Relaxed structures: amorphous Ti36Ta32La18Ba14 oxide

A learned potential made each cell by melting and quenching, and DFT then relaxed it at 0 K.

A cell of the glass, with its volume free (Ba5La6O63Ta10Ti12), relaxed in r2SCAN+rVV10:
96
Lattice="11.1121 0 0 0 11.1121 0 0 0 11.1121" pbc="T T T"
O 10.028 7.978 0.095
O 9.161 0.861 0.229
Ta 1.99 2.143 0.25
La 7.61 10.218 0.211
O 5.677 2.193 0.423
Ti 0.652 7.921 0.436
O 6.727 7.979 0.686
O 5.181 10.401 0.699
O 1.18 6.098 0.766
O 2.668 3.655 1.059
O 2.998 0.862 1.208
O 0.374 2.048 1.311
Ta 4.989 0.881 1.631
La 8.028 2.484 1.75
O 4.577 5.562 1.757
Ba 4.239 8.216 1.861
O 6.862 0.568 2.135
O 9.339 6.131 2.277
O 8.854 9.476 2.255
O 6.946 4.573 2.442
O 0.337 8.19 2.396
Ba 0.72 4.345 2.711
Ti 9.545 7.949 2.711
Ba 0.579 11.063 2.706
O 4.916 2.894 2.864
Ti 5.121 4.801 3.214
O 9.308 1.162 3.425
O 9.244 3.761 3.529
O 4.489 0.536 3.555
Ta 8.203 5.368 3.635
O 2.466 9.122 3.575
O 7.917 7.396 3.998
O 4.435 6.562 4.06
O 1.659 6.192 4.179
Ta 1.222 8.083 4.425
O 5.53 8.855 4.372
Ba 7.43 10.634 4.36
Ta 4.092 2.212 4.539
O 3.639 4.196 4.498
O 10.294 7.96 4.53
O 2.209 1.452 4.571
O 6.473 5.399 4.707
Ti 9.703 2.272 4.771
O 0.169 3.249 5.228
Ta 6.006 7.294 5.215
Ti 3.168 5.984 5.31
O 9.083 5.599 5.483
O 0.727 9.645 5.518
O 5.614 2.044 5.553
O 10.72 0.911 5.742
Ti 9.106 7.389 5.911
Ba 3.649 10.182 5.949
O 8.501 2.609 6.03
O 2.331 7.669 5.991
Ti 1.258 1.897 6.195
O 7.397 7.914 6.52
O 3.259 2.254 6.582
O 4.751 7.061 6.581
O 9.061 9.955 6.683
O 6.248 10.626 6.714
Ti 10.909 10.463 6.799
O 2.886 5.15 6.925
La 10.139 4.248 7.244
O 10.112 7.16 7.363
O 1.319 0.362 7.455
La 6.783 2.171 7.614
O 1.135 3.142 7.609
Ta 7.444 9.815 7.899
Ta 3.09 3.515 8.039
O 4.95 3.652 8.366
O 8.019 4.136 8.389
La 3.081 7.254 8.393
O 0.112 9.455 8.449
O 9.728 2.04 8.601
O 2.958 9.597 8.587
O 7.364 0.216 8.993
O 6.292 8.674 9.008
Ti 9.947 7.734 9.231
O 8.864 9.169 9.256
Ti 1.483 10.33 9.255
O 2.542 5.044 9.417
O 10.276 5.418 9.44
O 8.235 6.774 9.404
O 0.861 7.222 9.644
O 3.012 2.457 9.699
Ti 8.45 4.887 9.909
O 0.812 0.838 10.135
O 4.609 6.75 10.148
Ti 0.921 5.316 10.248
Ta 6.454 7.158 10.206
Ta 10.287 1.986 10.319
O 0.551 3.485 10.4
O 6.791 5.246 10.705
La 4.616 4.246 10.899
O 9.09 3.489 10.997
O 1.528 9.429 11.04

A cell of the glass, with its volume free (Ba4La6O67Ta12Ti12), relaxed in r2SCAN+rVV10:
101
Lattice="11.0382 0 0 0 11.0382 0 0 0 11.0382" pbc="T T T"
O 3.931 1.894 0.101
O 3.85 4.375 0.244
O 5.902 6.267 0.373
O 6.513 1.276 0.515
Ta 10.96 5.986 0.457
O 0.017 7.91 0.517
Ti 0.297 9.872 0.5
O 4.505 10.334 0.536
Ba 9.072 1.953 0.777
O 11.001 3.826 0.933
O 8.22 6.957 0.93
O 0.527 0.914 1.049
O 7.459 9.839 1.085
Ta 6.705 8.066 1.25
Ta 4.979 1.006 1.513
O 7.961 4.236 1.458
La 3.68 6.249 1.601
O 1.352 5.731 1.908
O 1.376 9.834 2.1
O 9.791 10.154 2.06
O 5.063 8.096 2.202
O 10.03 5.695 2.338
O 3.174 0.749 2.685
Ti 0.473 4.231 2.68
Ta 1.234 0.655 2.806
O 1.57 2.73 2.834
O 5.862 10.809 2.825
Ta 8.126 10.263 2.944
O 5.421 2.22 3.005
Ta 8.379 4.876 3.236
O 6.665 5.905 3.178
O 7.578 8.364 3.16
O 8.163 1.151 3.282
O 9.905 3.431 3.35
Ba 10.876 7.895 3.437
O 3.766 5.104 3.633
O 2.634 7.504 3.703
La 3.808 9.592 3.789
O 10.728 1.128 4.016
Ti 6.202 1.002 4.382
La 3.598 2.941 4.391
O 7.738 3.533 4.395
O 1.497 10.605 4.542
O 1.127 5.03 4.586
O 8.736 6.252 4.58
Ta 6.876 7.104 4.674
O 9.372 9.991 4.677
Ta 9.184 2.182 4.826
Ti 2.723 6.084 4.809
O 7.027 10.358 4.759
O 4.64 0.674 5.129
O 5.342 8.248 5.24
Ti 10.921 10.71 5.506
O 7.558 1.5 5.858
O 1.842 2.573 5.937
O 9.902 3.614 5.934
O 6.353 5.781 5.919
O 0.101 8.694 5.895
Ti 0.667 3.91 6.09
O 7.899 7.987 6.15
O 3.691 5 6.234
O 2.306 7.14 6.348
Ti 8.039 9.751 6.256
O 10.041 1.126 6.369
O 5.31 2.908 6.393
O 3.312 9.606 6.42
Ti 5.371 4.648 6.934
Ta 1.583 8.808 7.019
Ti 4.976 8.999 6.994
O 6.441 10.062 7.349
Ba 9.107 5.863 7.362
O 0.797 10.682 7.367
Ba 3.186 1.085 7.543
Ti 6.934 2.253 7.528
O 0.678 4.936 7.5
O 9.256 9.976 7.551
O 7.265 3.931 7.655
O 4.908 7.458 7.888
Ta 10.161 0.511 8.457
La 2.58 5.902 8.46
O 8.366 1.31 8.64
O 1.407 8.04 8.644
O 5.61 1.802 8.822
O 4.94 5.069 8.787
O 4.29 9.945 8.848
O 3.15 3.274 8.931
O 0.258 1.879 9.046
O 7.273 6.329 9.22
Ti 5.593 6.954 9.559
La 6.598 10.75 9.773
Ta 4.768 3.363 10.006
O 10.138 10.625 10.136
O 9.512 5.334 10.322
O 1.258 5.431 10.344
O 6.626 3.839 10.367
O 3.733 7.509 10.372
O 6.263 8.506 10.36
Ti 3.508 9.366 10.362
O 1.805 10.011 10.505
La 1.636 2.825 10.731
Ta 7.67 5.35 10.921

A cell of the glass, with its volume free (Ba5La6O63Ta10Ti12), relaxed in r2SCAN+rVV10:
96
Lattice="11.2114 0 0 0 11.2114 0 0 0 11.2114" pbc="T T T"
O 1.842 0.056 0.008
Ti 2.938 7.2 0.099
Ta 10.164 3.219 0.319
Ta 2.076 4.381 0.269
O 3.824 5.308 0.46
Ba 6.795 0.856 0.568
O 9.383 0.095 0.955
O 4.59 7.791 1.015
O 5.498 3.123 1.119
O 9.876 5.085 1.067
O 1.584 7.196 1.143
O 4.453 11.109 1.228
Ti 2.652 0.042 1.667
O 6.775 9.591 1.698
O 9.39 7.774 1.764
O 10.51 2.347 1.9
Ti 4.761 9.353 1.891
O 1.558 4.221 1.981
La 5.542 5.443 2.194
O 2.819 9.575 2.198
Ta 8.96 5.951 2.509
O 0.611 11.122 2.609
Ti 8.045 8.821 2.674
Ti 9.86 0.533 2.763
O 7.936 4.373 2.839
O 7.306 6.988 2.861
O 8.153 1.423 3.037
Ba 0.522 8.373 3.151
O 9.392 10.072 3.201
O 2.791 1.093 3.395
O 3.799 6.18 3.586
O 5.04 9.203 3.69
O 5.683 3.703 3.751
O 10.044 6.02 3.976
Ta 7.391 2.806 4.098
Ba 0.18 3.807 4.111
Ta 1.262 0.378 4.395
O 10.687 1.141 4.553
O 7.656 8.98 4.613
La 4.062 2.698 4.946
O 1.452 9.994 5.199
O 6.304 1.791 5.316
O 8.668 3.351 5.298
Ta 3.287 6.162 5.334
O 1.709 7.282 5.382
Ta 5.851 8.992 5.364
O 2.331 4.53 5.479
O 10.355 8.637 5.659
O 1.745 1.561 5.94
O 4.835 7.533 5.919
O 4.796 4.888 6.06
Ti 8.804 9.463 6.297
O 5.085 10.367 6.32
O 8.518 0.005 6.53
Ba 8.999 5.635 6.604
Ti 0.635 8.159 6.661
O 10.872 3.869 6.882
O 7.133 8.688 7.026
La 10.191 1.77 7.09
O 4.164 1.889 7.144
O 3.203 6.479 7.469
La 6.345 0.987 7.569
O 11.197 6.786 7.614
Ta 2.454 1.289 7.749
Ta 4.843 5.469 7.869
O 1.632 9.016 7.949
La 1.398 4.877 8.021
O 9.325 9.069 8.03
O 8.249 2.573 8.164
O 6.732 4.998 8.153
La 4.164 8.882 8.157
O 0.741 0.26 8.317
O 1.83 2.694 8.64
O 3.242 11.078 8.813
O 5.442 7.032 8.933
Ti 7.694 9.337 8.931
O 6.057 10.17 8.948
O 4.021 4.303 8.961
Ti 7.611 3.621 9.424
O 8.678 5.354 9.492
Ta 1.574 10.221 9.626
O 8.395 11 9.638
O 6.029 2.617 9.668
Ti 7.068 6.303 9.72
O 1.994 5.992 10.146
O 7.804 7.958 10.137
O 10.48 1.742 10.235
O 2.767 8.755 10.226
O 11.051 9.712 10.298
Ba 10.568 7.08 10.449
Ti 9.959 0.023 10.503
O 0.361 4.108 10.538
Ti 4.837 3.632 10.829
O 6.354 5.153 10.876
O 3.112 2.871 11.107
O 8.347 3.057 11.063

A cell of the glass, with its volume free (Ba5La6O63Ta10Ti12), relaxed in r2SCAN+rVV10:
96
Lattice="11.0453 0 0 0 11.0453 0 0 0 11.0453" pbc="T T T"
La 1.671 2.226 0.142
Ti 3.559 10.267 0.146
Ti 10 4.593 0.176
O 8.879 6.295 0.233
O 9.807 0.099 0.359
Ti 6.898 6.221 0.519
O 0.82 9.27 0.479
O 8.127 3.989 0.593
O 3.849 1.091 0.736
O 6.58 0.51 0.866
O 2.534 6.329 0.923
O 10.516 3.098 1.096
Ti 5.355 1.925 1.237
O 5.308 5.771 1.371
O 10.884 5.736 1.474
Ti 10.754 10.299 1.593
La 8.53 1.804 1.693
Ta 3.528 4.79 1.667
O 1.303 0.457 1.835
O 9.798 8.621 1.894
Ti 9.408 6.889 2.025
O 3.478 9.772 2.009
O 2.059 3.71 2.067
O 7.538 6.795 2.306
O 4.822 3.422 2.378
Ba 6.722 9.396 2.368
O 9.769 0.164 2.944
Ba 1.519 7.45 2.95
O 6.31 1.622 3.035
Ti 2.486 10.892 3.107
O 8.668 3.485 3.427
La 11.03 4.002 3.43
O 3.574 5.693 3.423
O 3.515 1.216 3.685
La 5.992 5.73 3.686
O 9.832 6.367 3.746
O 0.978 9.943 3.86
O 5.372 8.121 4.17
Ta 5.02 2.248 4.364
O 8.296 8.878 4.434
O 0.462 1.87 4.485
Ti 10.479 0.516 4.655
O 1.307 5.304 4.69
O 8.774 1.268 5.087
Ti 8.347 3.066 5.125
O 3.77 3.602 5.114
O 6.461 3.682 5.164
O 3.11 9.818 5.192
Ta 9.076 7.5 5.3
Ta 2.939 5.289 5.51
O 0.002 7.911 5.479
O 7.679 6.05 5.561
O 2.658 7.366 5.617
Ti 4.314 8.316 5.57
O 5.402 1.044 5.656
O 9.776 3.855 5.854
O 4.85 6.077 5.942
Ta 1.308 9.203 5.869
O 0.16 10.658 6.182
Ba 7.402 10.549 6.559
Ta 6.449 5.244 6.906
O 8.836 8.204 6.971
O 5.043 8.975 7.094
O 2.224 4.754 7.222
Ba 3.621 0.481 7.493
O 9.416 1.389 7.652
O 1.897 9.224 7.716
La 10.945 3.378 7.838
O 7.449 3.87 7.819
O 4.92 4.204 7.874
O 6.682 6.672 7.983
O 5.9 1.013 8.432
O 2.431 2.591 8.678
Ta 3.362 4.205 8.819
O 10.662 10.043 9.05
O 3.123 6.141 9.207
La 4.961 7.836 9.184
Ta 9.62 0.627 9.301
O 7.93 10.411 9.251
O 9.348 4.245 9.447
Ba 8.938 7.97 9.386
O 11.013 1.847 9.629
O 0.572 7.445 9.586
Ta 1.274 9.291 9.641
Ta 7.442 3.641 9.788
Ti 6.572 0.441 9.91
O 6.453 5.232 10.036
O 2.263 10.993 10.004
O 8.171 1.756 10.104
O 0.796 4.657 10.108
O 5.091 10.153 10.227
Ti 1.683 6.223 10.358
O 3.035 8.598 10.354
O 5.934 2.643 10.681
O 3.488 4.031 10.796
O 6.59 7.846 10.925

A cell of the glass, with its volume free (Ba4La6O67Ta12Ti12), relaxed in r2SCAN+rVV10:
101
Lattice="11.1627 0 0 0 11.1627 0 0 0 11.1627" pbc="T T T"
O 0.949 4.302 0.077
Ta 6.713 4.105 0.154
O 9.753 10.635 0.204
Ta 7.969 9.555 0.311
O 0.97 1.236 0.394
La 4.717 7.513 0.456
O 6.126 9.403 0.495
O 0.125 7.021 0.583
O 8.521 4.482 0.726
O 1.013 9.566 0.738
Ba 3.298 2.734 0.834
Ti 1.474 5.752 0.977
Ta 0.09 11.148 1.407
O 3.747 9.979 1.497
O 2.575 7.482 1.585
O 5.951 3.586 1.744
La 9.222 6.499 1.688
Ti 5.396 10.874 1.672
O 7.477 11.053 1.705
O 8.591 8.794 2.013
O 10.209 1.836 2.056
O 2.73 4.949 2.196
Ti 2.329 9.043 2.349
O 11.146 5.19 2.429
O 5.016 1.246 2.54
O 5.641 7.262 2.722
O 1.353 11.002 2.934
O 9.925 10.75 3.006
Ti 7.929 10.047 3.32
O 5.945 10.064 3.381
Ti 5.784 2.704 3.582
O 7.829 2.668 3.59
O 0.941 8.621 3.631
Ta 9.485 1.564 3.788
O 3.911 3.121 3.799
O 9.04 5.637 3.92
O 3.59 8.861 3.903
Ta 2.796 4.611 4.055
Ti 5.502 8.351 4.055
Ta 10.991 5.023 4.318
O 1.419 6.119 4.355
O 6.276 4.438 4.513
Ta 0.186 10.149 4.525
O 8.198 0.284 4.568
O 1.248 3.631 4.645
O 9.899 3.339 4.717
Ti 8.07 4.29 4.675
O 7.509 8.687 4.656
Ba 3.453 0.51 4.786
O 10.907 0.935 4.947
O 5.766 1.665 5.033
O 3.737 5.63 5.273
O 9.977 9.112 5.285
La 2.487 7.831 5.648
O 5.197 7.762 5.819
O 1.443 10.118 5.872
O 10.669 5.845 6.06
Ti 8.484 8.91 6.342
O 8.07 4.796 6.473
La 6.914 0.666 6.662
O 3.33 2.35 6.735
La 5.55 5.558 6.686
Ba 0.534 2.291 7.04
O 4.018 10.039 6.965
O 8.642 2.154 7.118
O 6.801 9.524 7.142
O 8.894 7.453 7.317
O 9.126 10.543 7.332
O 6.207 3.41 7.736
Ta 5.08 8.743 7.74
O 3.681 7.224 7.753
Ta 10.291 5.9 7.918
Ta 8.098 3.622 8.079
O 1.078 5.79 8.153
Ta 4.135 2.78 8.323
O 10.189 4.015 8.322
O 3.822 4.69 8.301
O 6.401 7.198 8.428
O 5.306 1.064 8.487
Ti 2.693 6.128 8.941
O 8.432 5.494 8.967
Ta 9.606 10.842 9.141
O 10.348 1.377 9.224
Ti 7.991 7.3 9.249
O 10.347 7.195 9.346
O 0.063 9.868 9.283
O 2.783 2.178 9.407
O 4.681 9.02 9.527
O 1.934 7.941 9.639
O 8.511 9.146 9.571
Ba 2.782 10.702 9.769
O 7.789 2.901 9.928
O 7.731 0.213 9.962
Ti 6.238 1.321 10.024
O 5.341 3.041 10.263
Ti 0.403 8.295 10.335
O 2.953 5.843 10.712
O 5.977 5.692 10.906
La 10.312 2.975 11.016
O 7.878 7.514 11.126
O 5.086 0.611 11.155

A cell of the glass, with its volume free (Ba5La6O63Ta10Ti12), relaxed in r2SCAN+rVV10:
96
Lattice="11.2657 0 0 0 11.2657 0 0 0 11.2657" pbc="T T T"
O 6.228 3.476 0.126
O 4.084 5.477 0.06
O 11.235 2.327 0.277
Ba 0.198 8.737 0.378
Ta 10.171 0.87 0.566
O 10.398 5.917 0.739
Ti 3.499 7.015 0.849
O 8.645 7.944 0.83
Ta 4.568 0.842 0.928
O 3.03 1.848 0.86
Ti 0.783 5.183 1.029
O 4.307 10.241 1.009
Ta 7.603 2.531 1.145
O 1.788 6.649 1.431
O 11.229 11.054 1.633
O 6.257 1.289 1.709
O 8.452 4.123 1.699
O 6.508 5.954 1.665
Ta 8.607 6.157 1.716
O 8.877 1.24 1.995
O 4.627 7.901 2.016
O 0.655 4.132 2.595
Ba 7.955 10.156 2.81
O 4.065 0.503 2.962
Ba 1.495 1.559 2.976
O 7.83 7.488 3.126
Ti 4.109 9.755 3.057
O 9.814 5.925 3.247
Ta 5.912 6.961 3.208
O 2.552 9.232 3.358
O 4.442 5.964 3.901
O 5.259 2.968 4.032
O 5.708 8.796 3.983
Ti 0.006 5.076 4.067
O 1.129 6.433 4.242
O 6.693 0.612 4.291
O 6.866 5.495 4.298
O 9.783 9.058 4.329
Ti 4.911 1.106 4.61
O 11.085 0.495 4.87
Ta 5.29 4.56 4.959
O 4.406 10.513 5.048
O 3.128 1.677 5.321
La 8.654 7.076 5.32
O 0.644 3.433 5.438
Ti 1.693 7.707 5.493
O 8.959 2.128 5.615
O 10.164 5.325 5.646
Ti 10.418 10.035 5.627
O 3.49 4.492 5.741
O 0.918 9.353 5.784
Ta 7.531 0.985 6.025
O 3.362 8.206 6.025
Ti 5.117 8.833 5.968
O 8.298 10.538 6.015
O 6.296 7.373 6.135
Ta 10.798 1.738 6.331
O 5.664 1.562 6.37
Ta 2.56 3.083 6.558
O 6.042 4.626 6.721
La 2.661 10.801 6.761
O 0.992 6.818 6.896
O 9.932 8.681 6.987
Ti 11.146 4.741 7.095
O 1.312 1.598 7.19
O 10.446 0.182 7.304
O 5.291 9.796 7.424
O 10.354 3.199 7.662
O 1.578 4.332 7.782
Ti 6.032 6.244 7.805
O 7.628 1.142 7.968
O 3.671 2.712 8.018
O 4.505 7.014 8.235
Ti 10.765 7.623 8.307
O 10.37 5.822 8.368
O 7.57 7.039 8.46
La 8.746 10.417 8.602
La 5.86 2.491 8.751
O 2.869 10.709 8.898
La 2.485 6.19 9.057
O 5.977 4.886 9.237
O 0.938 7.943 9.256
O 9.594 8.252 9.614
Ba 1.915 1.817 9.832
La 4.675 9.548 9.772
Ba 9.74 4.098 10.104
O 7.173 9.53 10.121
O 5.032 0.844 10.343
Ta 7.761 7.719 10.314
O 10.194 10.986 10.355
O 1.271 4.699 10.663
O 5.906 7.302 10.681
O 3.074 8.01 10.747
O 8.45 1.941 10.851
Ti 5.949 5.332 11.02
O 7.968 5.786 10.966
